Relaxed structures from a DFT study of these cases:
- MoF6 adsorbed on a full inhibitor layer of butanethiol (bound by BuSH → C4H9* + S* + ½ H2; 2.7 per nm²) on bare W(110)
- the reaction MoF6 → MoF5* + F* at a full inhibitor layer of butanethiol (bound by BuSH → C4H9* + S* + ½ H2; 2.7 per nm²) on bare W(110)
- the reaction [S]* + MoF6 → F* + [S]MoF5* at a full inhibitor layer of butanethiol (bound by BuSH → C4H9* + S* + ½ H2; 2.7 per nm²) on bare W(110)
- MoF6 adsorbed on a full inhibitor layer of butanethiol (bound by BuSH → C4H9* + S* + ½ H2; 2.7 per nm²), less one molecule per cell, on bare W(110)
- the reaction MoF6 → MoF5* + F* at a full inhibitor layer of butanethiol (bound by BuSH → C4H9* + S* + ½ H2; 2.7 per nm²), less one molecule per cell, on bare W(110)

They can include metastable forms and reference structures, such as a clean host or a free molecule. Learned potentials proposed many of the starting structures, and made any amorphous part.

A slab (C12F6H27MoS3W84), relaxed in r2SCAN+rVV10 with the first 42 atoms held:
133
Lattice="12.9382 0 0 -5.9863 11.47 0 0 0 25" pbc="T T F"
W 3.862 0.273 6
W 11.586 0.819 6
W 6.373 1.365 6
W 1.159 1.912 6
W 8.883 2.458 6
W 3.669 3.004 6
W -1.545 3.55 6
W 6.179 4.096 6
W 0.965 4.643 6
W 8.69 5.189 6
W 3.476 5.735 6
W -1.738 6.281 6
W 5.986 6.827 6
W 0.772 7.374 6
W 8.497 7.92 6
W 3.283 8.466 6
W -1.931 9.012 6
W 5.793 9.558 6
W 0.579 10.104 6
W -4.635 10.651 6
W 3.09 11.197 6
W 0 0 8.235
W 7.724 0.546 8.235
W 2.51 1.092 8.235
W 10.235 1.639 8.235
W 5.021 2.185 8.235
W -0.193 2.731 8.235
W 7.531 3.277 8.235
W 2.317 3.823 8.235
W 10.042 4.37 8.235
W 4.828 4.916 8.235
W -0.386 5.462 8.235
W 7.338 6.008 8.235
W 2.124 6.554 8.235
W -3.09 7.101 8.235
W 4.635 7.647 8.235
W -0.579 8.193 8.235
W 7.145 8.739 8.235
W 1.931 9.285 8.235
W -3.283 9.832 8.235
W 4.441 10.378 8.235
W -0.772 10.924 8.235
W 3.884 0.258 10.446
W -1.545 3.539 10.423
W 5.96 6.823 10.432
W 11.592 0.82 10.476
W 6.388 1.382 10.471
W 1.165 1.901 10.468
W 8.876 2.456 10.485
W 3.676 3.01 10.481
W 6.177 4.093 10.498
W 0.967 4.635 10.472
W 8.674 5.19 10.485
W 3.468 5.738 10.479
W -1.749 6.279 10.502
W 0.77 7.368 10.488
W 8.489 7.924 10.48
W 3.273 8.465 10.474
W -1.947 8.994 10.484
W 5.801 9.563 10.47
W 0.583 10.115 10.453
W -4.629 10.654 10.486
W 3.1 11.202 10.481
W 7.782 0.493 12.628
W 2.574 1.083 12.599
W -0.249 2.767 12.621
W 2.315 3.83 12.628
W 10.054 4.275 12.604
W 7.259 6.042 12.619
W 4.623 7.682 12.632
W 7.12 8.718 12.619
W 4.467 10.429 12.64
W -0.741 10.91 12.574
W 0.042 0.004 12.702
W 10.252 1.628 12.726
W 5.033 2.169 12.666
W 4.812 4.892 12.715
W -0.436 5.462 12.669
W 2.125 6.53 12.713
W -3.124 7.065 12.742
W -0.556 8.26 12.652
W 1.926 9.216 12.653
W -3.306 9.824 12.74
W 7.526 3.288 12.759
S 1.358 2.215 14.346
S 8.786 5.382 14.332
C 9.424 0.362 14.412
S -1.314 6.909 14.428
C 2.972 7.8 14.384
C -5.014 9.971 14.385
H 10.604 2.262 14.624
H 1.703 5.956 14.619
H -2.739 9.909 14.649
H 8.33 0.24 14.682
H 4.067 7.924 14.661
H 2.513 8.786 14.7
H 7.298 9.108 14.745
H 3.894 10.846 14.722
H -5.65 10.86 14.691
F 4.902 2.17 14.805
F 4.892 4.758 14.839
F 7.254 3.011 14.875
C 2.38 6.682 15.228
C -3.739 10.013 15.228
C 10.027 1.477 15.253
H 3.176 6.02 15.57
H 9.228 2.085 15.682
H -3.624 11.013 15.657
H 11.824 0.463 15.826
H -3.877 7.963 15.856
H 0.724 7.798 16.024
Mo 5.695 3.394 16.127
C 11.033 1.047 16.31
H -0.813 2.915 16.338
C -3.688 8.939 16.313
H 0.257 5.353 16.436
C 1.502 7.123 16.391
H -2.675 8.9 16.723
F 6.682 4.76 16.861
H 10.526 0.377 17.013
C 11.626 2.243 17.04
H 7.221 9.238 17.045
F 4.102 3.505 17.096
C 0.892 5.93 17.113
H 2.132 7.701 17.076
F 6.31 1.969 17.179
C -4.692 9.216 17.425
H 1.67 5.263 17.492
H 10.847 2.811 17.553
H -0.575 1.93 17.781
H -4.492 10.176 17.906
H 0.276 6.251 17.954
H 8.294 8.439 18.188

A slab (C12F6H27MoS3W84, net moment 1.9 μB), relaxed in r2SCAN+rVV10 with the first 42 atoms held:
133
Lattice="12.9382 0 0 -5.9863 11.47 0 0 0 25" pbc="T T F"
W 3.862 0.273 6
W 11.586 0.819 6
W 6.373 1.365 6
W 1.159 1.912 6
W 8.883 2.458 6
W 3.669 3.004 6
W -1.545 3.55 6
W 6.179 4.096 6
W 0.965 4.643 6
W 8.69 5.189 6
W 3.476 5.735 6
W -1.738 6.281 6
W 5.986 6.827 6
W 0.772 7.374 6
W 8.497 7.92 6
W 3.283 8.466 6
W -1.931 9.012 6
W 5.793 9.558 6
W 0.579 10.104 6
W -4.635 10.651 6
W 3.09 11.197 6
W 0 0 8.235
W 7.724 0.546 8.235
W 2.51 1.092 8.235
W 10.235 1.639 8.235
W 5.021 2.185 8.235
W -0.193 2.731 8.235
W 7.531 3.277 8.235
W 2.317 3.823 8.235
W 10.042 4.37 8.235
W 4.828 4.916 8.235
W -0.386 5.462 8.235
W 7.338 6.008 8.235
W 2.124 6.554 8.235
W -3.09 7.101 8.235
W 4.635 7.647 8.235
W -0.579 8.193 8.235
W 7.145 8.739 8.235
W 1.931 9.285 8.235
W -3.283 9.832 8.235
W 4.441 10.378 8.235
W -0.772 10.924 8.235
W 3.883 0.261 10.444
W -1.544 3.538 10.425
W 5.955 6.82 10.442
W 0.58 10.119 10.444
W 11.594 0.819 10.475
W 6.389 1.386 10.469
W 1.166 1.902 10.47
W 8.879 2.455 10.48
W 3.678 3.016 10.482
W 6.175 4.094 10.498
W 0.967 4.636 10.472
W 8.673 5.189 10.487
W 3.467 5.74 10.479
W -1.75 6.278 10.5
W 0.769 7.37 10.484
W 8.487 7.923 10.483
W 3.276 8.462 10.473
W -1.95 8.994 10.482
W 5.802 9.562 10.472
W -4.628 10.652 10.487
W 3.102 11.201 10.477
W 7.789 0.489 12.62
W 2.571 1.091 12.597
W -0.247 2.765 12.625
W 2.316 3.842 12.626
W 10.047 4.275 12.604
W 7.258 6.032 12.625
W 4.62 7.672 12.641
W -0.555 8.259 12.643
W 7.124 8.717 12.625
W 1.929 9.225 12.636
W 4.472 10.424 12.64
W -0.74 10.909 12.565
W 10.254 1.627 12.724
W 5.037 2.165 12.664
W 4.812 4.89 12.75
W -0.438 5.46 12.662
W 2.118 6.539 12.717
W -3.118 7.069 12.749
W -3.309 9.824 12.741
W -5.948 11.467 12.697
W 7.529 3.274 12.762
S 1.381 2.246 14.346
S 8.803 5.411 14.336
C 9.426 0.368 14.415
S -1.291 6.898 14.427
C 2.874 7.871 14.393
C -5.012 9.979 14.397
H 10.592 2.283 14.606
H 1.801 5.914 14.629
H 2.483 8.911 14.641
H -2.726 10.018 14.63
H 8.333 0.251 14.686
H 3.947 7.91 14.736
H -5.664 10.863 14.685
H 3.898 10.856 14.728
F 4.941 2.077 14.768
F 7.327 2.968 14.823
F 4.844 4.698 14.814
H 7.327 9.113 14.786
C 10.029 1.49 15.245
C 2.086 6.875 15.224
C -3.729 10.087 15.22
H 1.113 7.309 15.462
H -3.644 11.1 15.624
H 9.23 2.094 15.677
H 11.85 0.51 15.803
H -3.662 8.046 15.89
Mo 5.742 3.315 16.141
H 3.722 5.912 16.248
C 11.053 1.082 16.292
H -0.841 2.981 16.299
C -3.583 9.047 16.326
H -1.42 9.108 16.399
H 1.722 4.431 16.519
C 2.747 6.335 16.486
F 6.722 4.786 16.714
H 10.565 0.408 17.003
C 11.631 2.293 17.009
H -4.431 9.165 17.01
C -2.271 9.208 17.078
F 6.442 1.917 17.197
F 4.197 3.336 17.207
C 1.861 5.301 17.165
H 2.915 7.191 17.15
H 0.876 5.719 17.393
H 10.848 2.839 17.54
H -2.206 10.19 17.553
H -0.547 2 17.734
H -2.17 8.449 17.853
H 2.313 4.945 18.09

A slab (C12F6H27MoS3W84), relaxed in r2SCAN+rVV10 with the first 42 atoms held:
133
Lattice="12.9382 0 0 -5.9863 11.47 0 0 0 25" pbc="T T F"
W 3.862 0.273 6
W 11.586 0.819 6
W 6.373 1.365 6
W 1.159 1.912 6
W 8.883 2.458 6
W 3.669 3.004 6
W -1.545 3.55 6
W 6.179 4.096 6
W 0.965 4.643 6
W 8.69 5.189 6
W 3.476 5.735 6
W -1.738 6.281 6
W 5.986 6.827 6
W 0.772 7.374 6
W 8.497 7.92 6
W 3.283 8.466 6
W -1.931 9.012 6
W 5.793 9.558 6
W 0.579 10.104 6
W -4.635 10.651 6
W 3.09 11.197 6
W 0 0 8.235
W 7.724 0.546 8.235
W 2.51 1.092 8.235
W 10.235 1.639 8.235
W 5.021 2.185 8.235
W -0.193 2.731 8.235
W 7.531 3.277 8.235
W 2.317 3.823 8.235
W 10.042 4.37 8.235
W 4.828 4.916 8.235
W -0.386 5.462 8.235
W 7.338 6.008 8.235
W 2.124 6.554 8.235
W -3.09 7.101 8.235
W 4.635 7.647 8.235
W -0.579 8.193 8.235
W 7.145 8.739 8.235
W 1.931 9.285 8.235
W -3.283 9.832 8.235
W 4.441 10.378 8.235
W -0.772 10.924 8.235
W 3.887 0.254 10.445
W -1.553 3.553 10.426
W 5.962 6.818 10.442
W 0.588 10.108 10.432
W 11.593 0.828 10.481
W 6.393 1.366 10.46
W 1.16 1.909 10.465
W 8.879 2.463 10.48
W 3.662 3.013 10.487
W 6.166 4.084 10.509
W 0.965 4.636 10.474
W 8.672 5.189 10.499
W 3.467 5.726 10.512
W -1.75 6.286 10.5
W 0.775 7.369 10.479
W 8.485 7.922 10.492
W 3.286 8.464 10.459
W -1.944 9.003 10.473
W 5.806 9.567 10.478
W -4.634 10.653 10.482
W 3.109 11.2 10.472
W 2.542 1.112 12.549
W 7.821 0.472 12.6
W -0.243 2.809 12.608
W 10.017 4.311 12.626
W -0.552 8.288 12.634
W 7.123 8.723 12.615
W 1.949 9.233 12.617
W 4.487 10.435 12.643
W -0.773 10.876 12.604
W 0.042 0.029 12.739
W 10.251 1.659 12.717
W 5.072 2.131 12.716
W 2.317 3.784 12.698
W 4.805 4.917 12.713
W -0.434 5.472 12.665
W 7.242 6.009 12.654
W 2.108 6.585 12.673
W -3.093 7.117 12.749
W 4.629 7.681 12.657
W -3.329 9.831 12.747
W 7.501 3.224 12.776
S 1.162 1.922 14.342
F 3.506 4.427 14.347
C 9.442 0.362 14.397
F 4.973 0.602 14.369
S 8.861 5.587 14.355
S -1.237 6.92 14.426
C 2.863 7.892 14.366
C -4.988 9.947 14.399
H 10.594 2.28 14.625
H 2.468 8.924 14.635
H -2.705 10.168 14.568
H 8.36 0.233 14.685
H 1.785 5.96 14.668
H 3.953 7.957 14.678
H 3.931 10.845 14.691
H 7.258 10.808 14.675
F 7.646 3.173 14.833
H 7.392 9.066 14.805
Mo 5.664 2.671 15.145
C 10.046 1.467 15.248
C -3.7 10.15 15.189
C 2.156 6.873 15.252
H 1.216 7.303 15.605
H -3.673 11.17 15.583
H 9.243 2.047 15.702
H 11.866 0.469 15.784
F 5.686 4.407 15.838
H -3.472 8.128 15.887
F 6.649 1.331 16.033
F 4.049 2.347 16.025
H 3.966 6.01 16.041
H -1.272 9.32 16.226
C 11.07 1.031 16.283
H -0.824 2.929 16.349
C -3.428 9.14 16.297
C 2.99 6.333 16.407
H 2.151 4.34 16.458
H 10.577 0.339 16.975
C 11.65 2.219 17.038
H -4.236 9.227 17.032
C -2.081 9.399 16.957
C 2.296 5.189 17.13
H 3.164 7.17 17.095
H -2.04 10.403 17.387
H 1.319 5.496 17.514
H 10.869 2.748 17.587
H -0.526 1.901 17.75
H -1.888 8.677 17.75
H 2.897 4.838 17.97

A slab (C12F6H27MoS3W84), relaxed in r2SCAN+rVV10 with the first 42 atoms held:
133
Lattice="12.9382 0 0 -5.9863 11.47 0 0 0 25" pbc="T T F"
W 3.862 0.273 6
W 11.586 0.819 6
W 6.373 1.365 6
W 1.159 1.912 6
W 8.883 2.458 6
W 3.669 3.004 6
W -1.545 3.55 6
W 6.179 4.096 6
W 0.965 4.643 6
W 8.69 5.189 6
W 3.476 5.735 6
W -1.738 6.281 6
W 5.986 6.827 6
W 0.772 7.374 6
W 8.497 7.92 6
W 3.283 8.466 6
W -1.931 9.012 6
W 5.793 9.558 6
W 0.579 10.104 6
W -4.635 10.651 6
W 3.09 11.197 6
W 0 0 8.235
W 7.724 0.546 8.235
W 2.51 1.092 8.235
W 10.235 1.639 8.235
W 5.021 2.185 8.235
W -0.193 2.731 8.235
W 7.531 3.277 8.235
W 2.317 3.823 8.235
W 10.042 4.37 8.235
W 4.828 4.916 8.235
W -0.386 5.462 8.235
W 7.338 6.008 8.235
W 2.124 6.554 8.235
W -3.09 7.101 8.235
W 4.635 7.647 8.235
W -0.579 8.193 8.235
W 7.145 8.739 8.235
W 1.931 9.285 8.235
W -3.283 9.832 8.235
W 4.441 10.378 8.235
W -0.772 10.924 8.235
W -1.55 3.548 10.419
W 5.962 6.823 10.434
W 0.585 10.119 10.44
W 3.885 0.259 10.451
W 11.603 0.822 10.477
W 6.397 1.363 10.472
W 1.166 1.904 10.472
W 8.876 2.461 10.482
W 3.65 3.018 10.466
W 6.175 4.098 10.492
W 0.959 4.636 10.47
W 8.67 5.185 10.492
W 3.466 5.728 10.504
W -1.754 6.283 10.498
W 0.77 7.37 10.478
W 8.491 7.92 10.489
W 3.283 8.464 10.46
W -1.938 9.014 10.493
W 5.81 9.565 10.473
W -4.625 10.662 10.495
W 3.11 11.201 10.471
W 7.824 0.471 12.615
W 2.618 1.096 12.624
W 5.084 2.127 12.635
W -0.23 2.805 12.606
W 10.027 4.291 12.609
W -0.551 8.259 12.62
W 7.114 8.698 12.607
W 1.947 9.234 12.618
W 4.492 10.427 12.628
W 0.077 0.028 12.736
W 10.267 1.645 12.71
W 2.328 3.79 12.673
W 4.797 4.932 12.684
W -0.439 5.459 12.666
W 7.221 6.007 12.651
W 2.096 6.586 12.672
W -3.121 7.058 12.747
W 4.623 7.674 12.662
W -3.304 9.84 12.728
W 7.523 3.282 12.817
W -0.733 10.902 12.758
S 1.138 1.889 14.342
F 3.534 4.387 14.307
C 9.491 0.344 14.377
S 8.789 5.405 14.358
S -1.281 6.916 14.42
C 2.851 7.886 14.369
C -5.007 9.92 14.356
H 10.66 2.25 14.604
H 1.782 5.939 14.639
H 2.446 8.909 14.65
H -2.747 9.916 14.634
H 8.419 0.196 14.673
H 3.941 7.958 14.677
H 7.326 9.032 14.706
H 3.997 10.833 14.67
H 7.262 10.786 14.668
F 7.34 2.849 14.778
F -0.785 11.002 14.782
Mo 5.478 1.662 15.086
C 10.073 1.461 15.225
C 2.163 6.842 15.239
C -3.746 10.015 15.207
H 9.254 2.055 15.634
H 1.227 7.257 15.622
H -3.646 11.025 15.611
H 11.866 0.461 15.847
F 6.949 0.757 15.902
F 3.814 1.252 15.859
H -3.705 7.972 15.881
F 5.233 3.284 15.956
H 3.984 5.95 15.968
C 11.058 1.043 16.304
C -3.642 8.974 16.317
H -0.812 2.928 16.362
H 2.176 4.276 16.384
C 3.018 6.269 16.364
H -1.483 9.022 16.482
H 10.534 0.373 16.994
C 11.623 2.243 17.05
H -4.516 9.095 16.967
C 2.335 5.108 17.073
H 3.21 7.087 17.069
C -2.361 9.137 17.121
H 10.826 2.798 17.55
H 1.367 5.409 17.481
H -2.309 10.129 17.573
H -0.589 1.936 17.803
H 2.951 4.738 17.893
H -2.304 8.392 17.916
